Relaxed structures from a DFT study of these cases:
- an O dangling bond (backed by three Hf) near the interface of amorphous HfO2 on monolayer MoS2
- an O dangling bond (backed by three Hf) with added H near the interface of amorphous HfO2 on monolayer MoS2

They can include metastable forms and reference structures, such as a clean host or a free molecule. Learned potentials proposed many of the starting structures, and made any amorphous part.

A periodic cell (H9Hf46Mo16O96S32, charge -1), relaxed in r2SCAN+rVV10:
199
Lattice="12.6898 0 0 0 10.9897 0 0 0 19.6023" pbc="T T T"
S 1.366 1.429 1.532
S 4.507 1.436 1.542
S 7.675 1.433 1.5
S 10.884 1.44 1.52
S 6.091 4.173 1.522
S 9.29 4.159 1.506
S 12.477 4.161 1.509
S 1.371 6.92 1.498
S 4.506 6.942 1.549
S 7.677 6.923 1.493
S 10.878 6.907 1.466
S 2.958 9.689 1.522
S 6.097 9.688 1.543
S 9.285 9.702 1.496
S 12.485 9.684 1.471
S 2.936 4.168 1.556
Mo 9.277 6.009 3.033
Mo 12.467 6.006 3.045
Mo 1.363 8.751 3.05
Mo 10.892 8.752 3.009
Mo 2.932 0.515 3.105
Mo 6.105 0.522 3.09
Mo 9.274 0.527 3.052
Mo 12.462 0.504 3.067
Mo 1.351 3.253 3.104
Mo 4.524 3.261 3.105
Mo 7.693 3.264 3.058
Mo 10.879 3.271 3.075
Mo 2.938 6.008 3.089
Mo 6.108 6.012 3.073
Mo 4.525 8.763 3.099
Mo 7.694 8.755 3.053
S 1.324 1.41 4.649
S 7.697 1.442 4.627
S 10.848 1.426 4.615
S 6.126 4.186 4.636
S 9.28 4.194 4.614
S 12.453 4.202 4.633
S 1.351 6.924 4.621
S 4.533 6.922 4.649
S 7.708 6.929 4.61
S 10.858 6.925 4.563
S 9.306 9.649 4.559
S 12.464 9.645 4.582
S 2.925 9.658 4.647
S 6.129 9.671 4.648
S 4.522 1.429 4.665
S 2.941 4.182 4.667
H 11.589 7.497 6.639
H 9.013 10.163 6.675
O 12.412 7.59 7.137
O 2.44 2.157 7.218
O 12.038 2.584 7.225
H 8.93 3.475 7.152
O 11.818 10.731 7.183
O 9.055 10.884 7.313
Hf 10.655 1.263 7.515
H 6.215 5.492 7.478
O 6.639 6.363 7.584
O 1.55 4.863 7.658
O 3.592 6.692 7.704
O 5.271 3.942 7.813
O 4.253 9.89 7.816
O 8.861 2.837 7.881
O 1.865 9.924 7.938
Hf 3.042 0.659 8.348
O 5.111 1.167 8.291
Hf 0.939 2.97 8.305
Hf 3.525 4.775 8.326
Hf 12.628 9.352 8.299
O 11.039 4.858 8.37
O 7.496 9.054 8.476
Hf 3.195 8.327 8.633
Hf 6.546 2.661 8.682
Hf 0.017 5.934 8.712
Hf 5.906 10.276 8.864
H 11.188 7.041 8.967
O 1.236 7.672 9.101
O 7.441 0.73 9.267
O 1.013 1.241 9.3
Hf 7.179 7.125 9.275
O 10.69 9.09 9.269
O 10.387 0.842 9.419
O 9.029 6.402 9.356
Hf 9.025 10.16 9.383
O 2.962 3.194 9.604
O 7.447 4.384 9.588
Hf 9.604 4.409 9.637
O 5.25 8.16 9.584
O 0.524 4.277 9.917
O 3.664 5.539 10.231
O 0.343 9.852 10.272
O 3.11 0.215 10.353
O 5.914 2.567 10.563
Hf 10.401 7.405 10.598
O 11.092 3.212 10.689
O 12.469 6.547 10.721
O 3.042 8.35 10.765
O 8.526 8.537 10.79
O 5.716 10.623 10.804
O 8.528 2.665 11.063
O 6.467 6.255 11.088
Hf 1.113 0.574 11.165
Hf 0.908 8.181 11.204
O 10.316 5.449 11.286
Hf 4.588 7.003 11.285
O 8.84 10.946 11.317
Hf 10.286 1.576 11.355
Hf 7.076 1.085 11.45
Hf 3.015 3.907 11.508
Hf 6.857 4.183 11.584
Hf 12.222 4.681 11.713
Hf 3.983 10.207 11.885
O 1.813 2.258 12.149
O 1.559 5.177 12.113
O 11.562 8.361 12.075
O 12.02 0.771 12.225
O 4.927 4.222 12.348
O 1.934 10.138 12.427
O 5.19 8.62 12.502
Hf 8.271 9.261 12.722
O 4.454 0.602 13.136
O 6.846 2.415 13.088
O 8.228 4.667 13.058
O 3.752 6.539 13.12
O 9.203 7.406 13.087
O 1.485 7.803 13.053
O 7.09 10.834 13.16
O 9.79 1.677 13.339
O 12.294 3.531 13.445
O 9.909 9.856 13.54
O 12.169 6.119 13.657
O 2.879 3.913 13.789
Hf 1.834 6.013 14.009
Hf 11.015 7.916 13.967
Hf 11.174 0.334 14.155
Hf 1.337 2.558 14.176
O 6.035 5.94 14.2
Hf 8.539 3.001 14.318
Hf 5.019 7.718 14.336
Hf 8.058 6.29 14.427
O 7.149 8.321 14.421
Hf 1.573 9.392 14.399
Hf 5.907 0.844 14.464
Hf 4.705 4.404 14.503
O 12.232 9.551 14.535
O 1.708 0.478 14.675
O 3.54 9.064 14.842
O 4.835 2.45 15.215
Hf 11.583 4.743 15.199
O 10.012 6.126 15.166
O 0.969 4.525 15.349
O 12.461 1.706 15.391
O 1.351 7.479 15.401
O 10.187 3.24 15.511
O 7.793 4.5 15.539
O 3.485 5.818 15.478
O 7.538 1.746 15.566
O 5.691 10.29 15.705
O 10.193 0.506 15.843
O 9.946 8.683 15.884
O 2.273 2.526 16.147
O 5.239 7.775 16.37
O 12.016 6.446 16.504
O 7.852 6.913 16.499
O 5.305 4.483 16.647
Hf 7.076 8.87 16.579
Hf 1.275 0.664 16.735
O 1.635 9.623 16.657
Hf 3.89 9.467 16.854
Hf 11.233 2.043 17.069
Hf 4.24 2.382 17.148
Hf 10.198 7.08 17.102
O 11.859 4.019 17.191
O 8.082 10.486 17.191
O 3.34 0.471 17.343
Hf 1.242 3.927 17.319
Hf 0.835 7.669 17.27
O 12.077 0.079 17.448
Hf 7.213 5.047 17.357
Hf 10.268 10.135 17.366
Hf 7.759 1.516 17.532
Hf 3.82 5.948 17.459
O 3.071 7.873 17.825
O 1.665 5.865 17.877
O 11.634 8.435 17.936
O 5.817 1.514 17.981
O 0.568 2.156 18.054
O 3.273 3.943 18.074
O 9.746 1.242 18.228
O 7.825 3.406 18.173
O 9.195 5.626 18.23
O 5.651 9.391 18.158
O 8.993 8.467 18.276
O 5.686 6.106 18.534
H 5.845 10.266 18.53
H 9.586 4.828 18.605
H 5.838 6.963 18.951
H 8.879 8.263 19.209

A periodic cell (H9Hf46Mo16O96S32, charge +1), relaxed in HSE06+D3(BJ):
199
Lattice="12.6898 0 0 0 10.9897 0 0 0 19.6023" pbc="T T T"
S 7.669 1.398 1.537
S 6.083 4.139 1.548
S 1.349 6.883 1.542
S 7.671 6.89 1.528
S 10.865 6.875 1.519
S 12.464 9.649 1.518
S 2.935 9.652 1.547
S 9.274 9.662 1.543
S 1.341 1.396 1.56
S 4.496 1.401 1.561
S 10.866 1.405 1.568
S 2.919 4.136 1.58
S 9.283 4.13 1.55
S 12.454 4.131 1.554
S 4.489 6.906 1.574
S 6.084 9.652 1.565
Mo 10.876 8.716 3.041
Mo 2.918 0.482 3.102
Mo 6.09 0.487 3.094
Mo 9.259 0.49 3.078
Mo 12.447 0.468 3.089
Mo 1.336 3.221 3.112
Mo 4.511 3.227 3.103
Mo 7.68 3.231 3.073
Mo 10.864 3.236 3.103
Mo 2.923 5.974 3.101
Mo 6.095 5.978 3.078
Mo 9.265 5.977 3.06
Mo 12.449 5.972 3.074
Mo 1.347 8.719 3.067
Mo 4.509 8.732 3.099
Mo 7.676 8.719 3.065
S 1.321 1.378 4.631
S 4.508 1.396 4.64
S 7.675 1.407 4.62
S 10.838 1.386 4.626
S 2.933 4.145 4.647
S 6.106 4.153 4.618
S 9.26 4.159 4.616
S 12.444 4.162 4.633
S 1.338 6.895 4.621
S 4.52 6.893 4.627
S 7.686 6.897 4.602
S 10.846 6.894 4.583
S 2.914 9.632 4.629
S 6.107 9.638 4.631
S 9.28 9.611 4.562
S 12.452 9.609 4.588
H 9.043 10.085 6.676
H 11.296 7.434 6.934
H 9.021 3.365 7.128
O 2.483 2.007 7.244
O 11.903 10.629 7.293
O 12.059 2.547 7.362
H 6.292 5.394 7.404
O 12.142 7.505 7.386
O 9.159 10.748 7.361
Hf 10.729 1.163 7.541
O 6.729 6.251 7.523
O 1.571 4.732 7.616
O 3.65 6.575 7.599
O 5.318 3.85 7.797
O 4.31 9.763 7.812
O 8.959 2.788 7.903
O 1.908 9.729 7.971
Hf 3.088 0.472 8.307
O 5.164 1.058 8.252
Hf 3.584 4.699 8.26
O 11 4.986 8.342
Hf 1.039 2.824 8.353
Hf 12.665 9.264 8.423
O 7.565 8.952 8.488
Hf 0.09 5.793 8.561
Hf 3.277 8.174 8.601
Hf 6.577 2.562 8.653
Hf 5.982 10.199 8.826
O 1.324 7.446 9.042
O 7.495 0.649 9.248
Hf 7.183 7.02 9.221
O 1.042 1.069 9.3
O 10.453 0.696 9.443
O 9.096 6.412 9.426
Hf 9.097 10.041 9.411
O 5.296 8.031 9.549
O 10.706 8.83 9.461
O 2.948 3.198 9.591
O 7.487 4.348 9.553
Hf 9.606 4.353 9.584
O 0.557 4.26 9.903
O 3.701 5.537 10.146
O 3.173 0.148 10.313
O 0.483 9.634 10.391
O 5.949 2.51 10.522
O 12.175 6.572 10.478
O 11.109 3.17 10.587
O 3.079 8.25 10.738
O 5.805 10.526 10.761
Hf 10.163 7.29 10.911
O 8.449 8.515 10.874
O 8.549 2.61 11.03
O 6.514 6.19 11.059
Hf 1.005 7.848 11.131
Hf 1.195 0.5 11.192
Hf 10.303 1.546 11.324
Hf 4.649 6.933 11.294
O 8.879 10.905 11.324
Hf 7.092 1.034 11.433
Hf 2.938 4.001 11.437
O 10.233 5.305 11.351
Hf 6.853 4.129 11.546
Hf 12.183 4.684 11.629
O 1.511 5.466 11.942
Hf 4.068 10.184 11.855
H 11.597 9.351 11.98
O 1.771 2.296 12.089
O 11.663 8.4 12.129
O 12.031 0.649 12.176
O 4.886 4.264 12.264
O 5.235 8.576 12.472
O 2.123 10.255 12.5
Hf 8.291 9.287 12.78
O 4.614 0.639 12.997
O 6.869 2.422 13.043
O 8.193 4.673 13.032
O 9.332 7.384 13.008
O 1.503 7.901 13.021
O 3.758 6.557 13.131
O 7.163 10.866 13.196
O 9.84 1.688 13.309
O 12.309 3.593 13.354
O 12.109 6.182 13.541
O 10.002 9.805 13.535
O 2.785 4.034 13.658
Hf 1.826 6.098 13.975
Hf 1.325 2.615 14.13
Hf 11.2 0.369 14.166
O 6.018 5.965 14.178
Hf 11.044 7.926 14.21
Hf 8.541 3.019 14.281
Hf 5.034 7.76 14.332
Hf 4.649 4.472 14.431
Hf 8.049 6.278 14.39
O 7.199 8.309 14.385
Hf 1.628 9.469 14.373
Hf 5.922 0.9 14.451
O 12.275 9.58 14.566
O 1.679 0.562 14.657
O 3.59 9.149 14.822
O 4.785 2.505 15.123
Hf 11.564 4.809 15.105
O 9.958 6.154 15.167
O 12.436 1.789 15.338
O 0.93 4.614 15.282
O 10.201 3.294 15.433
O 1.449 7.559 15.353
O 7.537 1.794 15.544
O 7.794 4.528 15.502
O 3.453 5.832 15.453
O 5.736 10.317 15.677
O 10.185 0.538 15.817
O 9.907 8.714 15.904
O 2.245 2.626 16.09
O 11.958 6.757 16.177
O 5.247 7.823 16.354
O 7.843 6.938 16.483
O 5.279 4.513 16.586
Hf 7.085 8.909 16.599
O 1.652 9.706 16.625
Hf 1.273 0.753 16.705
Hf 3.911 9.541 16.842
Hf 11.218 2.14 17.021
Hf 4.226 2.496 17.087
O 11.819 4.191 17.106
Hf 10.165 7.116 17.139
Hf 0.83 7.787 17.201
O 8.085 10.54 17.195
O 3.331 0.564 17.278
Hf 1.209 4.035 17.258
Hf 7.197 5.077 17.326
O 12.074 0.149 17.402
Hf 3.798 6.02 17.428
Hf 10.257 10.222 17.379
Hf 7.734 1.566 17.519
O 1.579 5.978 17.793
O 3.066 7.942 17.78
O 5.787 1.617 17.907
O 11.615 8.436 17.95
O 0.498 2.275 17.968
O 3.216 4.049 18.017
O 7.842 3.448 18.13
O 5.656 9.436 18.143
O 9.757 1.298 18.176
O 9.154 5.673 18.247
O 8.971 8.522 18.26
O 5.652 6.077 18.503
H 5.853 10.271 18.579
H 9.501 4.897 18.692
H 5.813 6.819 19.09
H 8.841 8.381 19.199

A periodic cell (H9Hf46Mo16O96S32, charge +1), relaxed in HSE06+D3(BJ):
199
Lattice="12.6898 0 0 0 10.9897 0 0 0 19.6023" pbc="T T T"
S 1.271 1.354 1.547
S 4.427 1.36 1.545
S 7.602 1.358 1.524
S 6.015 4.099 1.532
S 9.212 4.095 1.534
S 12.385 4.093 1.535
S 1.277 6.849 1.522
S 10.794 6.842 1.506
S 7.604 6.855 1.517
S 2.866 9.614 1.532
S 9.199 9.623 1.542
S 12.391 9.613 1.508
S 10.796 1.366 1.557
S 2.847 4.095 1.559
S 4.421 6.867 1.554
S 6.016 9.611 1.553
Mo 9.195 5.94 3.047
Mo 10.805 8.679 3.034
Mo 2.849 0.443 3.089
Mo 6.021 0.447 3.079
Mo 12.379 0.431 3.079
Mo 9.189 0.454 3.07
Mo 1.267 3.182 3.094
Mo 4.441 3.188 3.084
Mo 7.61 3.193 3.058
Mo 10.794 3.201 3.084
Mo 2.852 5.934 3.078
Mo 6.025 5.938 3.062
Mo 12.38 5.936 3.055
Mo 1.277 8.681 3.052
Mo 4.439 8.691 3.084
Mo 7.603 8.681 3.059
S 1.254 1.342 4.619
S 4.439 1.358 4.624
S 7.603 1.371 4.608
S 10.77 1.357 4.61
S 2.863 4.108 4.626
S 6.035 4.113 4.601
S 9.191 4.121 4.6
S 12.376 4.128 4.613
S 1.271 6.855 4.601
S 4.446 6.85 4.609
S 7.614 6.854 4.591
S 10.779 6.853 4.571
S 2.845 9.591 4.614
S 6.032 9.6 4.62
S 9.208 9.575 4.557
S 12.385 9.572 4.576
H 8.993 10.125 6.651
H 11.321 7.442 6.867
H 8.975 3.414 7.106
O 2.451 2.049 7.206
O 11.868 10.693 7.23
O 12.02 2.593 7.322
O 12.16 7.538 7.326
O 9.123 10.787 7.335
H 6.271 5.455 7.422
Hf 10.685 1.214 7.502
O 6.69 6.32 7.546
O 1.575 4.789 7.604
O 3.606 6.647 7.651
O 5.302 3.908 7.791
O 4.276 9.834 7.833
O 8.919 2.833 7.879
O 1.88 9.817 7.955
Hf 3.065 0.559 8.32
O 5.142 1.117 8.26
Hf 1.002 2.883 8.303
Hf 3.568 4.753 8.273
O 11.005 5.045 8.329
Hf 12.631 9.322 8.356
O 7.524 9.005 8.485
Hf 6.562 2.618 8.638
Hf 0.092 5.858 8.558
Hf 3.225 8.261 8.623
Hf 5.942 10.246 8.856
O 1.265 7.565 9.07
O 7.471 0.681 9.245
Hf 7.18 7.073 9.243
O 1.031 1.157 9.291
O 10.431 0.733 9.406
O 9.08 6.444 9.414
O 10.686 8.845 9.379
Hf 9.087 10.064 9.377
O 7.474 4.391 9.548
O 2.952 3.213 9.568
Hf 9.602 4.424 9.573
O 5.272 8.109 9.575
O 0.539 4.278 9.863
O 3.68 5.547 10.173
O 3.127 0.198 10.341
O 0.385 9.762 10.312
O 5.948 2.551 10.513
O 12.212 6.567 10.461
O 11.097 3.209 10.565
O 3.046 8.321 10.758
O 8.435 8.54 10.84
O 5.717 10.636 10.791
Hf 10.208 7.36 10.906
O 8.547 2.655 11.012
O 6.474 6.22 11.064
Hf 1.144 0.537 11.165
Hf 0.849 8.024 11.154
Hf 10.298 1.578 11.282
O 10.253 5.358 11.344
Hf 4.606 6.974 11.279
O 8.873 10.925 11.296
Hf 7.122 1.074 11.392
Hf 2.972 3.971 11.441
Hf 6.85 4.163 11.539
Hf 12.193 4.686 11.606
Hf 3.994 10.157 11.844
O 1.51 5.33 11.988
O 1.793 2.294 12.108
O 11.627 8.29 12.107
O 12.028 0.785 12.176
O 4.901 4.232 12.286
O 5.218 8.595 12.472
O 1.986 10.172 12.452
Hf 8.243 9.288 12.742
O 6.846 2.401 13.036
O 8.191 4.667 13.035
O 9.28 7.394 12.977
O 1.521 7.816 13.003
O 3.781 6.531 13.133
O 7.061 10.851 13.114
O 4.345 0.482 13.254
O 9.781 1.676 13.265
O 12.29 3.582 13.365
O 9.929 9.821 13.522
O 2.82 4.012 13.685
O 12.191 6.158 13.651
Hf 1.814 6.033 13.966
Hf 11.047 7.95 14.027
Hf 11.155 0.347 14.081
Hf 1.299 2.677 14.108
H 2.928 0.557 14.215
O 6.047 5.956 14.201
Hf 8.545 3.007 14.27
Hf 5.05 7.744 14.319
Hf 5.915 0.872 14.434
Hf 4.671 4.468 14.443
Hf 8.078 6.283 14.396
O 7.199 8.312 14.382
Hf 1.591 9.329 14.355
O 12.286 9.62 14.473
O 2.003 0.556 14.581
O 3.554 9.067 14.823
O 4.811 2.491 15.123
O 10.027 6.195 15.135
Hf 11.574 4.794 15.168
O 12.58 1.584 15.283
O 0.949 4.541 15.293
O 10.247 3.23 15.401
O 1.321 7.495 15.357
O 7.544 1.771 15.529
O 7.866 4.529 15.513
O 3.448 5.815 15.466
O 5.734 10.286 15.652
O 10.234 0.522 15.795
O 10.034 8.701 15.866
O 2.269 2.582 16.089
O 5.246 7.799 16.354
O 12.014 6.459 16.503
O 7.875 6.948 16.476
O 5.314 4.5 16.578
Hf 7.072 8.899 16.594
O 1.638 9.667 16.575
Hf 1.315 0.718 16.735
Hf 3.902 9.488 16.829
Hf 11.255 2.035 16.994
Hf 4.264 2.449 17.084
O 11.879 4.003 17.113
Hf 10.21 7.106 17.122
O 8.117 10.508 17.147
O 3.357 0.512 17.27
Hf 1.255 3.963 17.282
Hf 7.231 5.065 17.327
Hf 0.844 7.697 17.252
Hf 10.303 10.164 17.338
O 12.107 0.114 17.416
Hf 3.824 5.973 17.437
Hf 7.766 1.539 17.5
O 1.669 5.895 17.839
O 3.052 7.906 17.773
O 5.818 1.547 17.898
O 11.665 8.454 17.924
O 0.608 2.174 18.004
O 3.279 3.98 18.026
O 7.826 3.419 18.127
O 5.648 9.455 18.125
O 9.779 1.287 18.153
O 9.198 5.632 18.203
O 9.038 8.514 18.259
O 5.687 6.06 18.502
H 5.818 10.331 18.495
H 9.559 4.863 18.65
H 5.846 6.767 19.13
H 8.951 8.437 19.211
